Relaxed point defects in HgBeSe2 (I-42d)

Each is one defect in a periodic cell, named by the atoms that it adds and removes. Nearby atoms may have rearranged, and its site needn't be the most stable one. Unless it was free, the lattice is the bulk crystal's, which may come from another functional.

One Se vacancy (Be12Hg12Se23, charge +2), relaxed in r2SCAN:
47
Lattice="2.8713 -8.614 -5.422 2.8713 8.614 -5.422 8.614 -2.8713 5.422" pbc="T T T"
Hg 5.758 -2.908 -8.203
Be 8.876 -0.394 -7.763
Hg 5.443 3.112 -7.779
Se 4.268 -4.652 -6.768
Se 7.158 -1.147 -6.754
Se 4.321 1.028 -6.793
Be 6.021 -5.361 -5.785
Hg 2.882 -2.796 -5.392
Be 5.771 -0.002 -5.415
Be 11.483 0.005 -5.398
Be 5.731 5.749 -5.4
Hg 8.649 -2.938 -5.34
Hg 8.608 2.847 -5.326
Se 4.669 -1.407 -4.069
Se 10.419 -1.429 -4.07
Se 6.828 1.417 -4.066
Se 4.676 4.288 -4.096
Se 6.779 -4.373 -4.03
Se 12.522 -4.36 -4.036
Be 5.713 -2.856 -2.753
Hg 8.677 -5.766 -2.728
Be 11.46 -2.869 -2.737
Hg 8.627 -0.002 -2.678
Hg 2.873 0.054 -2.745
Be 5.77 2.868 -2.741
Se 10.053 -9.649 -1.359
Se 10.04 -3.943 -1.378
Se 1.461 -1.771 -1.377
Se 7.158 -1.811 -1.387
Se 4.352 1.794 -1.376
Se 10.069 1.805 -1.371
Se 7.191 3.957 -1.376
Se 7.195 -7.528 -1.336
Se 4.329 -3.929 -1.329
Hg 11.163 5.506 -0.325
Be 8.594 -2.878 -0.046
Hg 5.822 -0.009 0.019
Hg 11.449 -0.018 0.018
Be 8.608 2.845 -0.033
Se 9.685 -7.124 1.32
Se 7.521 -4.278 1.337
Se 9.67 -1.452 1.334
Se 3.904 -1.352 1.32
Se 7.558 1.425 1.343
Be 8.596 -5.719 2.676
Hg 5.711 -2.843 2.663
Be 8.639 -0.018 2.675

One Se vacancy (Be12Hg12Se23, charge -2), relaxed in r2SCAN:
47
Lattice="2.8713 -8.614 -5.422 2.8713 8.614 -5.422 8.614 -2.8713 5.422" pbc="T T T"
Hg 6.774 0.016 -9.745
Hg 5.636 -2.743 -8.408
Be 8.523 -0.335 -8.05
Se 4.443 1.062 -6.957
Se 4.245 -4.463 -6.934
Se 7.133 -1.275 -6.633
Hg 2.996 2.71 -5.585
Be 5.636 -5.402 -5.516
Be 5.646 -0.031 -5.451
Hg 8.475 2.916 -5.479
Hg 8.753 -2.952 -5.307
Se 12.49 -4.178 -4.254
Se 4.615 4.284 -4.099
Se 6.816 -4.233 -4.039
Se 4.564 -1.39 -4.023
Se 10.414 -1.376 -4.045
Se 6.73 1.413 -4.047
Hg 3.872 -5.766 -3.881
Be 11.512 -2.89 -2.726
Be 5.659 -2.837 -2.664
Hg 8.576 0.024 -2.688
Be 11.469 2.832 -2.731
Be 5.641 2.865 -2.697
Hg 8.554 -5.77 -2.623
Hg 2.676 -0.016 -2.606
Se 4.2 -4.009 -1.467
Se 7.025 -7.601 -1.422
Se 9.997 -3.914 -1.371
Se 7.17 3.916 -1.419
Se 1.333 -1.803 -1.283
Se 7.097 -1.755 -1.321
Se 10.042 1.762 -1.323
Se 4.136 1.852 -1.279
Se 10.173 -9.684 -1.207
Be 8.618 -8.567 -0.06
Be 2.84 -2.931 -0.087
Be 8.557 -2.863 0.002
Be 8.576 2.873 -0.009
Hg 11.343 -5.73 0.134
Hg 5.614 0.036 0.072
Se 7.493 -4.347 1.324
Se 9.653 -1.39 1.314
Se 7.459 1.45 1.347
Se 9.655 -7.249 1.406
Se 3.97 -1.579 1.398
Be 8.53 0.01 2.716
Hg 5.936 -2.8 2.863

One Se vacancy (Be12Hg12Se23, charge +1, atomic moments summing to 0.6 μB), relaxed in r2SCAN:
47
Lattice="2.8713 -8.614 -5.422 2.8713 8.614 -5.422 8.614 -2.8713 5.422" pbc="T T T"
Hg 5.716 -2.909 -8.265
Be 8.866 -0.421 -7.813
Se 4.258 -4.633 -6.776
Se 7.148 -1.163 -6.773
Se 4.306 1.011 -6.782
Be 6.007 -5.368 -5.799
Hg 8.666 -2.92 -5.351
Be 5.751 -0.019 -5.411
Hg 2.887 2.838 -5.433
Hg 8.517 2.959 -5.414
Hg 2.836 -2.8 -5.346
Hg 2.927 -8.189 -4.998
Se 6.786 -4.366 -4.056
Se 12.56 -4.29 -4.087
Se 10.431 -1.422 -4.065
Se 6.844 1.407 -4.076
Se 4.684 4.282 -4.105
Se 4.64 -1.403 -4.041
Hg 2.883 -6.007 -2.969
Be 5.768 2.848 -2.756
Hg 8.654 -5.795 -2.726
Be 5.673 -2.896 -2.742
Be 11.46 -2.917 -2.716
Hg 2.762 -0.055 -2.651
Hg 8.619 -0.024 -2.675
Be 11.479 2.928 -2.654
Se 4.187 -4.041 -1.509
Se 10.048 -9.621 -1.357
Se 10.007 -3.954 -1.375
Se 7.123 -1.823 -1.377
Se 4.321 1.782 -1.409
Se 10.062 1.782 -1.359
Se 7.191 3.956 -1.392
Se 7.136 -7.523 -1.348
Se 1.313 -1.659 -1.187
Be 2.81 -2.894 -0.079
Be 8.637 2.888 -0.053
Be 8.603 -8.546 0.004
Be 8.576 -2.872 -0.03
Hg 5.787 0.012 0.025
Se 7.524 -4.321 1.329
Se 3.94 -1.438 1.31
Se 9.685 -1.446 1.324
Se 7.571 1.452 1.322
Se 9.689 -7.141 1.384
Hg 5.813 -2.858 2.732
Be 8.625 -0.008 2.667

One Se vacancy (Be12Hg12Se23, charge -1, atomic moments summing to 0.7 μB), relaxed in r2SCAN:
47
Lattice="2.8713 -8.614 -5.422 2.8713 8.614 -5.422 8.614 -2.8713 5.422" pbc="T T T"
Hg 5.619 -2.827 -8.365
Be 8.63 -0.33 -7.991
Se 4.423 1.099 -6.954
Se 4.209 -4.531 -6.839
Se 7.108 -1.207 -6.719
Be 5.721 -5.419 -5.574
Hg 2.959 2.721 -5.572
Be 5.642 0.011 -5.464
Hg 8.487 2.905 -5.451
Be 5.694 5.675 -5.501
Hg 8.691 -2.917 -5.355
Hg 3.831 -8.507 -4.521
Se 12.541 -4.193 -4.207
Se 4.581 -1.386 -4.05
Se 10.394 -1.396 -4.058
Se 6.744 1.416 -4.051
Se 4.614 4.277 -4.095
Se 6.774 -4.265 -4.043
Hg 3.735 -5.857 -3.664
Hg 8.58 -5.762 -2.66
Be 11.517 -2.882 -2.725
Be 5.652 -2.832 -2.682
Hg 2.71 -0.012 -2.659
Hg 8.587 0.02 -2.686
Be 11.457 2.845 -2.703
Be 5.66 2.866 -2.704
Se 4.211 -4.018 -1.477
Se 7.068 -7.576 -1.403
Se 9.992 -3.908 -1.388
Se 7.16 3.928 -1.398
Se 1.352 -1.771 -1.264
Se 7.104 -1.764 -1.341
Se 4.176 1.827 -1.297
Se 10.038 1.775 -1.325
Se 10.149 -9.708 -1.221
Be 8.629 -8.588 -0.039
Be 8.551 -2.869 -0.007
Be 8.598 2.891 -0.001
Hg 11.315 -5.683 0.137
Hg 5.672 0.031 0.071
Se 7.492 -4.351 1.324
Se 9.643 -1.402 1.318
Se 9.687 -7.257 1.43
Se 3.946 -1.537 1.365
Se 7.489 1.455 1.356
Be 8.528 -0.016 2.729
Hg 5.905 -2.826 2.864

One Hg vacancy (Be12Hg11Se24, charge -2), relaxed in r2SCAN:
47
Lattice="2.8713 -8.614 -5.422 2.8713 8.614 -5.422 8.614 -2.8713 5.422" pbc="T T T"
Hg 5.618 -2.733 -8.289
Se 4.354 -4.64 -6.808
Se 7.169 -1.061 -6.821
Se 4.311 1.071 -6.815
Hg 8.606 -2.86 -5.458
Be 5.731 -0.009 -5.451
Be 5.738 -5.791 -5.409
Hg 2.909 -2.905 -5.374
Hg 2.894 2.825 -5.383
Se 4.635 -7.326 -4.273
Se 12.587 -4.171 -4.231
Se 6.819 -4.303 -4.081
Se 10.397 -1.419 -4.093
Se 6.826 1.432 -4.084
Se 4.653 4.315 -4.06
Se 4.646 -1.393 -4.036
Hg 2.983 -5.898 -2.92
Be 5.72 -8.575 -2.807
Be 11.499 -2.92 -2.78
Hg 8.619 -5.732 -2.688
Be 5.728 -2.874 -2.728
Hg 8.635 0.012 -2.686
Be 5.74 2.868 -2.737
Hg 2.734 -0.077 -2.492
Se 7.17 -7.547 -1.38
Se 4.28 -3.989 -1.417
Se 10.072 -3.95 -1.351
Se 7.18 -1.808 -1.358
Se 4.324 1.779 -1.374
Se 7.19 3.943 -1.384
Se 10.055 1.786 -1.329
Se 10.192 -9.71 -1.203
Se 1.317 -1.781 -1.201
Be 8.662 -8.615 -0.065
Be 2.841 -2.895 -0.071
Hg 5.759 -5.709 -0.012
Be 8.624 -2.887 0.006
Be 8.622 2.913 0.039
Hg 5.72 -0.025 0.066
Se 9.698 -7.195 1.379
Se 7.548 -4.307 1.375
Se 3.965 -1.506 1.377
Se 9.682 -1.443 1.381
Se 7.536 1.436 1.356
Be 8.669 -5.735 2.758
Be 8.57 -0.007 2.762
Hg 5.87 -2.762 2.893

One Be vacancy (Be11Hg12Se24, charge -2), loosely relaxed in r2SCAN:
47
Lattice="2.8713 -8.614 -5.422 2.8713 8.614 -5.422 8.614 -2.8713 5.422" pbc="T T T"
Hg 5.749 -0.019 -10.773
Hg 5.83 -2.802 -8.055
Hg 5.668 2.773 -8.018
Se 4.315 -4.643 -6.804
Se 7.202 -0.977 -6.834
Se 4.26 0.989 -6.794
Be 5.743 -5.736 -5.455
Hg 8.531 -2.77 -5.54
Be 5.741 5.695 -5.449
Hg 8.549 2.802 -5.253
Hg 2.94 -2.874 -5.237
Se 4.689 -7.167 -4.091
Se 6.823 -4.302 -4.09
Se 12.531 -4.295 -4.052
Se 4.742 -1.46 -4.07
Se 10.344 -1.396 -4.103
Se 6.735 1.433 -4.055
Se 4.653 4.294 -4.086
Be 5.772 -8.678 -2.776
Hg 2.967 -0.071 -2.781
Hg 8.541 0.092 -2.762
Hg 8.6 -5.696 -2.658
Be 5.672 -2.911 -2.713
Be 11.433 -2.791 -2.749
Be 5.798 2.893 -2.72
Be 11.483 2.867 -2.707
Se 7.167 -7.528 -1.38
Se 1.438 -1.795 -1.357
Se 7.192 -1.835 -1.375
Se 4.317 1.814 -1.371
Se 10.067 -9.678 -1.347
Se 4.303 -4.021 -1.346
Se 10.078 -3.954 -1.338
Se 10.059 1.806 -1.333
Se 7.178 3.981 -1.323
Hg 11.524 -0.087 -0.104
Hg 5.784 0.006 -0.058
Be 8.587 -8.604 -0.028
Be 8.63 -2.875 -0.013
Be 8.622 2.885 0.002
Se 7.546 -4.313 1.346
Se 3.997 -1.461 1.291
Se 9.67 -7.189 1.355
Se 9.702 -1.453 1.374
Se 7.536 1.451 1.355
Hg 5.76 -2.865 2.731
Be 8.629 0.004 2.694

One interstitial Se atom (Be12Hg12Se25, charge -2), relaxed in r2SCAN:
49
Lattice="2.8713 -8.614 -5.422 2.8713 8.614 -5.422 8.614 -2.8713 5.422" pbc="T T T"
Hg 5.992 -2.705 -7.825
Se 4.364 1.105 -6.883
Se 7.356 -1.011 -6.62
Se 3.734 -5.088 -5.966
Hg 8.506 2.846 -5.512
Hg 3.236 2.979 -5.538
Be 5.708 -5.783 -5.362
Hg 8.836 -3.05 -5.415
Be 11.439 -0.007 -5.409
Be 5.741 0.067 -5.444
Se 5.029 4.494 -4.179
Se 6.808 -4.27 -4.136
Se 4.648 -1.352 -4.137
Se 6.786 1.457 -4.074
Se 4.751 -7.335 -3.992
Se 12.522 -4.135 -4.032
Se 10.303 -1.347 -4.031
Se 1.871 4.048 -3.476
Hg 2.847 -5.631 -3.039
Hg 2.735 0.068 -2.896
Hg 8.541 -5.729 -2.754
Be 5.746 -2.813 -2.825
Be 11.416 -2.77 -2.752
Be 11.391 2.877 -2.778
Be 5.77 3.004 -2.802
Be 5.846 -8.718 -2.741
Hg 8.528 0.052 -2.597
Hg 8.49 5.616 -2.624
Se 4.34 -3.938 -1.556
Se 4.147 1.944 -1.54
Se 7.176 -7.561 -1.381
Se 9.947 -3.866 -1.428
Se 1.436 -1.789 -1.448
Se 7.058 -1.76 -1.372
Se 10.064 1.802 -1.388
Se 9.901 -9.814 -1.35
Se 7.201 3.765 -1.338
Hg 11.569 -5.552 -0.351
Be 3.029 -2.797 -0.179
Hg 5.589 0.266 -0.078
Be 8.419 -2.934 -0.029
Hg 0.021 -0.03 -0.025
Be 9.242 2.444 0.609
Se 9.564 -7.068 1.263
Se 7.388 -4.372 1.283
Se 9.458 -1.57 1.269
Se 4.064 -1.425 1.252
Se 7.439 1.374 1.433
Be 8.628 -0.041 2.808

One interstitial Se atom (Be12Hg12Se25, charge -1, atomic moments summing to 0.7 μB), loosely relaxed in r2SCAN:
49
Lattice="2.8713 -8.614 -5.422 2.8713 8.614 -5.422 8.614 -2.8713 5.422" pbc="T T T"
Hg 6.117 -2.554 -7.938
Se 4.349 1.065 -6.864
Se 7.408 -0.92 -6.625
Se 3.782 -4.989 -6.385
Hg 3.316 3.076 -5.656
Hg 8.804 -3.037 -5.46
Hg 8.546 2.838 -5.45
Be 5.646 -5.785 -5.447
Be 5.739 0.049 -5.441
Be 11.42 -0.029 -5.41
Se 6.767 -4.271 -4.211
Se 5.12 4.469 -4.228
Se 4.683 -7.26 -4.064
Se 4.62 -1.374 -4.148
Se 6.796 1.433 -4.062
Se 12.48 -4.194 -3.994
Se 10.298 -1.368 -4.024
Se 2.101 4.069 -3.372
Hg 2.89 -5.679 -2.87
Be 5.743 -2.831 -2.861
Hg 2.704 0.126 -2.907
Be 5.854 -8.589 -2.753
Hg 8.553 -5.656 -2.794
Be 5.783 2.977 -2.796
Be 11.392 -2.8 -2.722
Be 11.427 2.878 -2.717
Hg 8.371 5.589 -2.709
Hg 8.551 0.039 -2.613
Se 4.385 -3.93 -1.53
Se 4.169 1.916 -1.539
Se 7.224 -7.491 -1.393
Se 9.929 -3.867 -1.39
Se 1.465 -1.773 -1.445
Se 7.062 -1.777 -1.395
Se 9.81 -9.927 -1.295
Se 10.055 1.796 -1.315
Se 7.185 3.759 -1.326
Be 3.074 -2.746 -0.191
Hg 5.668 0.24 -0.174
Hg 11.392 -5.593 -0.081
Be 8.415 -2.914 -0.01
Hg 11.471 5.631 0.017
Be 9.287 2.336 0.763
Se 4.058 -1.329 1.244
Se 9.614 -7.154 1.336
Se 7.419 -4.365 1.337
Se 9.434 -1.488 1.267
Se 7.429 1.344 1.469
Be 8.301 -0.254 2.789

One interstitial Hg atom (Be12Hg13Se24, charge +2), loosely relaxed in r2SCAN:
49
Lattice="2.8713 -8.614 -5.422 2.8713 8.614 -5.422 8.614 -2.8713 5.422" pbc="T T T"
Be 8.605 -0.007 -8.141
Hg 5.502 -2.76 -7.965
Se 4.468 0.865 -7.048
Se 4.243 -4.696 -6.762
Se 7.223 -1.148 -6.787
Hg 4.258 2.774 -5.573
Be 5.775 -0.107 -5.478
Be 5.725 -5.738 -5.439
Hg 14.316 -2.882 -5.403
Be 11.409 0.003 -5.392
Hg 8.574 2.844 -5.414
Hg 8.548 -2.906 -5.325
Se 4.683 -7.212 -4.12
Se 12.469 -4.27 -4.089
Se 4.662 -1.483 -4.121
Se 6.729 1.447 -4.098
Se 6.761 -4.323 -4.037
Se 10.332 -1.413 -4.038
Se 4.704 4.541 -3.922
Hg 3.043 -5.582 -2.958
Hg 8.438 -0.093 -2.837
Be 5.711 -2.873 -2.706
Be 11.331 -2.892 -2.735
Be 5.748 2.934 -2.683
Hg 8.579 5.783 -2.665
Hg 8.512 -5.717 -2.607
Hg 3.068 -0.064 -2.6
Se 9.838 2.006 -1.546
Se 4.31 1.862 -1.366
Se 9.972 -9.682 -1.273
Se 7.123 -7.554 -1.327
Se 4.296 -3.915 -1.32
Se 9.988 -3.933 -1.316
Se 1.437 -1.756 -1.349
Se 7.107 -1.79 -1.316
Se 7.107 4.021 -1.328
Hg 11.411 -5.747 0.003
Be 8.495 -2.933 0.014
Be 2.909 -2.767 0.006
Hg 5.738 0.086 0.045
Hg 10.056 0.146 0.013
Be 8.485 2.956 0.003
Se 9.637 -7.183 1.385
Se 7.449 -4.332 1.373
Se 3.983 -1.37 1.354
Se 7.499 1.487 1.41
Se 9.531 -1.645 1.579
Be 8.668 -5.679 2.683
Be 8.48 -0.012 2.794

One interstitial Hg atom (Be12Hg13Se24, charge +1, atomic moments summing to 0.7 μB), loosely relaxed in r2SCAN:
49
Lattice="2.8713 -8.614 -5.422 2.8713 8.614 -5.422 8.614 -2.8713 5.422" pbc="T T T"
Hg 5.583 -2.833 -8.07
Se 4.573 0.81 -7.112
Se 4.244 -4.686 -6.762
Se 7.234 -1.157 -6.79
Hg 4.192 2.782 -5.596
Be 5.78 -0.116 -5.492
Be 5.73 -5.73 -5.437
Hg 14.327 -2.887 -5.408
Be 11.389 0.003 -5.362
Hg 8.541 2.824 -5.391
Hg 8.558 -2.886 -5.346
Se 4.685 -7.196 -4.117
Se 12.487 -4.302 -4.098
Se 4.645 -1.463 -4.111
Se 6.708 1.428 -4.095
Se 6.765 -4.317 -4.029
Se 10.345 -1.421 -4.005
Se 4.819 4.571 -3.887
Hg 3.012 -5.595 -2.911
Hg 8.462 -0.065 -2.796
Be 5.74 -8.611 -2.714
Be 5.706 -2.863 -2.711
Be 11.395 -2.897 -2.72
Hg 2.972 -0.01 -2.676
Be 5.761 2.936 -2.675
Hg 8.579 5.774 -2.664
Hg 8.539 -5.704 -2.613
Se 9.753 2.045 -1.585
Se 4.293 1.86 -1.387
Se 7.13 -7.542 -1.324
Se 4.299 -3.906 -1.326
Se 10.005 -3.909 -1.3
Se 1.425 -1.776 -1.347
Se 7.1 -1.783 -1.324
Se 7.109 4.021 -1.298
Se 9.949 -9.677 -1.242
Hg 11.408 -5.757 0.017
Be 8.476 -2.924 0.015
Be 2.926 -2.754 0.008
Hg 5.739 0.113 0.038
Hg 10.171 0.079 -0.014
Be 8.496 2.942 0.002
Se 7.421 -4.339 1.341
Se 4.004 -1.344 1.347
Se 9.619 -7.174 1.403
Se 7.502 1.486 1.415
Se 9.406 -1.678 1.637
Be 8.602 -5.682 2.701
Be 8.462 -0.011 2.813

One interstitial Be atom (Be13Hg12Se24, charge +2), loosely relaxed in r2SCAN:
49
Lattice="2.8713 -8.614 -5.422 2.8713 8.614 -5.422 8.614 -2.8713 5.422" pbc="T T T"
Hg 5.732 0.034 -10.798
Hg 5.686 -2.801 -8.058
Se 4.368 1.002 -6.878
Se 4.308 -4.669 -6.788
Se 7.217 -1.076 -6.786
Be 5.773 -0.025 -5.463
Be 5.73 -5.742 -5.438
Hg 2.858 -2.92 -5.389
Hg 8.646 -2.881 -5.436
Hg 8.598 2.864 -5.39
Hg 3.315 2.729 -5.345
Se 4.688 -7.177 -4.094
Se 6.794 -4.266 -4.119
Se 12.555 -4.286 -4.086
Se 4.663 -1.442 -4.121
Se 10.404 -1.423 -4.088
Se 6.798 1.439 -4.084
Se 4.696 4.403 -4.003
Be 5.717 -2.862 -2.756
Be 11.445 -2.878 -2.763
Hg 8.546 -0.065 -2.826
Be 5.736 -8.617 -2.75
Hg 2.945 -5.718 -2.725
Be 5.775 2.895 -2.731
Hg 3.094 -0.125 -2.486
Hg 8.328 -5.529 -2.421
Se 10.051 -9.688 -1.351
Se 7.165 -7.563 -1.36
Se 4.327 -3.935 -1.359
Se 1.415 -1.779 -1.358
Se 7.148 -1.8 -1.356
Se 4.334 1.848 -1.36
Se 7.195 3.964 -1.384
Se 10.074 -3.947 -1.342
Se 10.025 1.697 -1.262
Be 8.616 -8.614 -0.02
Be 2.889 -2.866 -0.034
Be 8.593 -2.891 -0.031
Hg 5.67 -0.02 0.008
Be 8.597 2.956 -0.022
Be 9.089 0.428 0.239
Se 9.694 -1.372 1.286
Se 7.533 1.454 1.345
Se 9.693 -7.213 1.365
Se 7.541 -4.316 1.355
Se 3.946 -1.451 1.357
Be 8.717 -5.707 2.618
Hg 5.765 -2.848 2.72
Be 8.6 -0.002 2.767

Se in place of one Hg atom (Be12Hg11Se25, charge +1, atomic moments summing to 0.7 μB), relaxed in r2SCAN:
48
Lattice="2.8713 -8.614 -5.422 2.8713 8.614 -5.422 8.614 -2.8713 5.422" pbc="T T T"
Hg 5.72 -2.83 -8.172
Be 8.632 -0.039 -8.143
Hg 5.652 2.878 -8.073
Se 4.308 -4.643 -6.817
Se 7.167 -1.073 -6.809
Se 4.281 1.048 -6.801
Be 5.762 -5.7 -5.525
Be 5.74 -0.009 -5.456
Hg 8.593 -2.884 -5.43
Be 11.439 0.039 -5.409
Hg 8.618 2.863 -5.368
Be 5.8 5.688 -5.364
Se 4.692 -7.172 -4.139
Se 6.776 -4.325 -4.075
Se 12.49 -4.334 -4.11
Se 4.657 -1.439 -4.093
Se 10.366 -1.415 -4.083
Se 6.794 1.43 -4.087
Se 4.639 4.297 -4.078
Be 11.446 -2.855 -2.76
Hg 2.967 0.147 -2.844
Hg 8.61 -5.707 -2.699
Be 5.721 -2.873 -2.728
Hg 8.574 -0.002 -2.708
Be 5.732 2.871 -2.743
Be 11.413 2.885 -2.72
Hg 8.669 5.774 -2.553
Se 7.164 -7.517 -1.377
Se 4.29 -3.971 -1.378
Se 10.052 -3.936 -1.365
Se 7.161 -1.817 -1.365
Se 10.036 1.788 -1.363
Se 7.157 3.939 -1.378
Se 10.037 -9.611 -1.297
Se 1.554 -1.783 -1.347
Se 4.353 1.798 -1.341
Be 8.572 2.841 -0.053
Hg 11.48 -5.749 -0.015
Be 8.599 -2.886 -0.018
Hg 11.46 -0.018 0.006
Se 0.33 -0.213 0.102
Hg 5.76 -0.043 0.055
Se 9.668 -7.132 1.373
Se 7.513 -4.272 1.376
Se 3.977 -1.476 1.392
Se 9.649 -1.437 1.359
Se 7.521 1.451 1.359
Be 8.591 0.022 2.716

Se in place of one Be atom (Be11Hg12Se25, charge +3, atomic moments summing to 0.7 μB), relaxed in r2SCAN:
48
Lattice="2.8713 -8.614 -5.422 2.8713 8.614 -5.422 8.614 -2.8713 5.422" pbc="T T T"
Hg 5.631 -3.003 -8.275
Se 7.321 -1.252 -6.984
Se 4.239 1.228 -6.97
Se 4.296 -4.682 -6.771
Be 5.749 -5.728 -5.43
Hg 14.313 -2.864 -5.421
Se 5.713 -0.022 -5.44
Hg 8.693 -3.023 -5.304
Se 4.657 -7.17 -4.118
Se 6.82 -4.317 -4.052
Se 12.548 -4.337 -4.115
Se 10.434 -1.462 -4.088
Se 4.684 4.288 -4.103
Se 6.974 1.545 -3.91
Se 4.451 -1.543 -3.837
Hg 3.025 -5.548 -2.91
Be 5.797 -8.515 -2.789
Be 11.437 -2.978 -2.778
Hg 8.645 -5.757 -2.712
Be 5.823 -2.91 -2.665
Be 5.654 2.908 -2.671
Hg 8.762 -0.124 -2.531
Hg 2.683 0.147 -2.457
Se 10.056 -9.678 -1.359
Se 7.185 -7.543 -1.365
Se 10.06 1.804 -1.366
Se 7.212 3.916 -1.423
Se 4.329 -3.907 -1.335
Se 10.054 -3.949 -1.35
Se 1.397 -1.823 -1.332
Se 7.182 -1.794 -1.32
Se 4.324 1.798 -1.306
Hg 11.384 -5.83 -0.107
Hg 5.896 -5.666 -0.093
Be 8.618 -8.634 -0.034
Be 2.858 -2.852 -0.008
Be 8.626 -2.886 0.001
Be 8.592 2.833 -0.038
Hg 5.76 -0.015 0.071
Hg 11.391 0.071 0.149
Se 7.538 1.438 1.347
Se 9.638 -7.2 1.36
Se 7.553 -4.271 1.377
Se 3.916 -1.447 1.375
Se 9.668 -1.434 1.36
Be 8.606 -5.734 2.688
Hg 5.767 -2.831 2.726
Be 8.591 0.008 2.7

Se in place of one Be atom (Be11Hg12Se25, charge +1, atomic moments summing to 0.7 μB), relaxed in r2SCAN:
48
Lattice="2.8713 -8.614 -5.422 2.8713 8.614 -5.422 8.614 -2.8713 5.422" pbc="T T T"
Hg 5.703 -2.971 -8.272
Se 7.434 -1.285 -7.06
Se 4.154 1.321 -7.029
Se 4.304 -4.639 -6.773
Se 5.414 -0.412 -5.784
Be 5.757 -5.703 -5.432
Hg 14.312 -2.857 -5.373
Hg 8.661 -3.001 -5.332
Hg 8.641 2.801 -5.308
Se 4.688 -7.162 -4.116
Se 12.531 -4.301 -4.072
Se 10.353 -1.423 -4.125
Se 4.719 4.27 -4.111
Se 6.807 -4.294 -4.038
Se 6.86 1.444 -3.951
Se 4.405 -1.558 -3.7
Be 5.87 -8.552 -2.83
Hg 3.029 -5.555 -2.845
Be 11.404 -2.859 -2.795
Hg 8.647 -5.712 -2.669
Be 5.765 2.898 -2.696
Be 11.482 2.875 -2.7
Be 5.778 -2.928 -2.611
Hg 8.64 -0.008 -2.65
Hg 2.713 0.162 -2.423
Se 10.065 -9.668 -1.354
Se 7.195 -7.513 -1.375
Se 7.221 3.96 -1.384
Se 4.372 -3.983 -1.261
Se 10.099 -3.932 -1.334
Se 1.396 -1.82 -1.297
Se 7.231 -1.822 -1.338
Se 10.05 1.811 -1.344
Se 4.354 1.852 -1.309
Be 8.596 -8.626 -0.045
Hg 11.438 -5.792 0.035
Be 2.888 -2.871 -0.015
Be 8.645 -2.892 0.004
Hg 5.822 -0.005 -0.014
Be 8.609 2.874 -0.019
Hg 11.411 0.07 0.124
Se 4.011 -1.43 1.295
Se 9.632 -7.208 1.365
Se 7.573 -4.308 1.36
Se 9.676 -1.423 1.378
Se 7.542 1.468 1.355
Hg 5.792 -2.843 2.703
Be 8.601 0.032 2.705

Hg in place of one Se atom (Be12Hg13Se23, charge +2), loosely relaxed in r2SCAN:
48
Lattice="2.8713 -8.614 -5.422 2.8713 8.614 -5.422 8.614 -2.8713 5.422" pbc="T T T"
Hg 5.764 -2.898 -8.194
Be 8.81 -0.301 -7.855
Hg 5.477 3.054 -7.842
Se 4.275 -4.648 -6.787
Se 7.157 -1.123 -6.755
Se 4.295 1.032 -6.771
Be 5.951 -5.446 -5.705
Hg 8.671 -2.901 -5.374
Hg 2.881 -2.802 -5.407
Be 5.759 0.001 -5.41
Be 11.492 0.007 -5.396
Be 5.727 5.749 -5.408
Hg 8.603 2.846 -5.33
Se 6.8 -4.33 -4.054
Se 4.664 -1.413 -4.07
Se 10.419 -1.417 -4.064
Se 6.822 1.418 -4.055
Se 4.676 4.294 -4.088
Hg 4.66 -7.167 -4.036
Se 12.531 -4.35 -4.028
Hg 2.873 0.05 -2.753
Hg 8.655 -5.752 -2.724
Be 5.713 -2.858 -2.744
Be 11.458 -2.87 -2.732
Hg 8.625 0.001 -2.67
Be 5.766 2.878 -2.733
Se 10.045 -9.65 -1.37
Se 10.038 -3.942 -1.38
Se 1.463 -1.763 -1.367
Se 7.164 -1.813 -1.385
Se 4.343 1.79 -1.37
Se 10.067 1.808 -1.366
Se 7.19 3.957 -1.368
Se 7.193 -7.529 -1.339
Se 4.321 -3.944 -1.342
Hg 11.21 5.56 -0.255
Be 8.599 -2.878 -0.042
Hg 5.825 -0.005 0.007
Hg 11.45 0.003 0.029
Be 8.616 2.856 -0.027
Se 9.69 -7.126 1.323
Se 7.534 -4.295 1.333
Se 3.937 -1.391 1.328
Se 9.672 -1.446 1.332
Se 7.554 1.441 1.349
Be 8.6 -5.717 2.697
Hg 5.74 -2.876 2.676
Be 8.631 -0.014 2.675

Hg in place of one Se atom (Be12Hg13Se23, charge -2), loosely relaxed in r2SCAN:
48
Lattice="2.8713 -8.614 -5.422 2.8713 8.614 -5.422 8.614 -2.8713 5.422" pbc="T T T"
Hg 5.587 0.025 -10.244
Hg 5.728 -2.799 -8.3
Be 8.52 0.026 -7.852
Hg 6.788 1.901 -7.811
Se 4.328 -4.585 -6.89
Se 4.255 0.986 -6.787
Se 7.163 -1.243 -6.673
Be 6.013 -5.542 -5.802
Be 5.671 -0.072 -5.432
Hg 8.717 -2.957 -5.266
Hg 2.846 -3.025 -5.211
Hg 5.063 -7.341 -4.851
Se 6.906 1.418 -4.208
Se 4.682 4.357 -4.209
Se 6.821 -4.33 -4.097
Se 12.237 -4.486 -3.986
Se 4.621 -1.427 -4.036
Se 10.458 -1.44 -4.034
Be 5.877 2.927 -2.965
Hg 8.591 -5.774 -2.656
Be 5.713 -2.858 -2.733
Hg 8.616 0.004 -2.721
Be 11.381 -2.957 -2.632
Hg 2.75 0.036 -2.619
Se 4.487 1.893 -1.667
Se 7.206 4.006 -1.502
Se 10.096 -9.623 -1.366
Se 4.263 -3.897 -1.436
Se 1.351 -1.787 -1.408
Se 7.156 -1.777 -1.384
Se 10.042 1.806 -1.39
Se 9.988 -4.012 -1.261
Se 7.2 -7.561 -1.241
Be 2.83 -2.812 -0.153
Hg 5.794 -5.553 -0.061
Hg 11.528 -0.033 -0.092
Be 8.505 2.825 -0.108
Be 8.726 -8.58 0.03
Be 8.574 -2.857 0.001
Hg 5.614 0.003 -0.043
Se 9.66 -1.379 1.303
Se 7.418 1.407 1.257
Se 7.536 -4.245 1.388
Se 3.771 -1.315 1.354
Se 9.777 -7.341 1.516
Be 8.664 -5.789 2.62
Be 8.578 0.043 2.648
Hg 5.754 -2.669 2.733
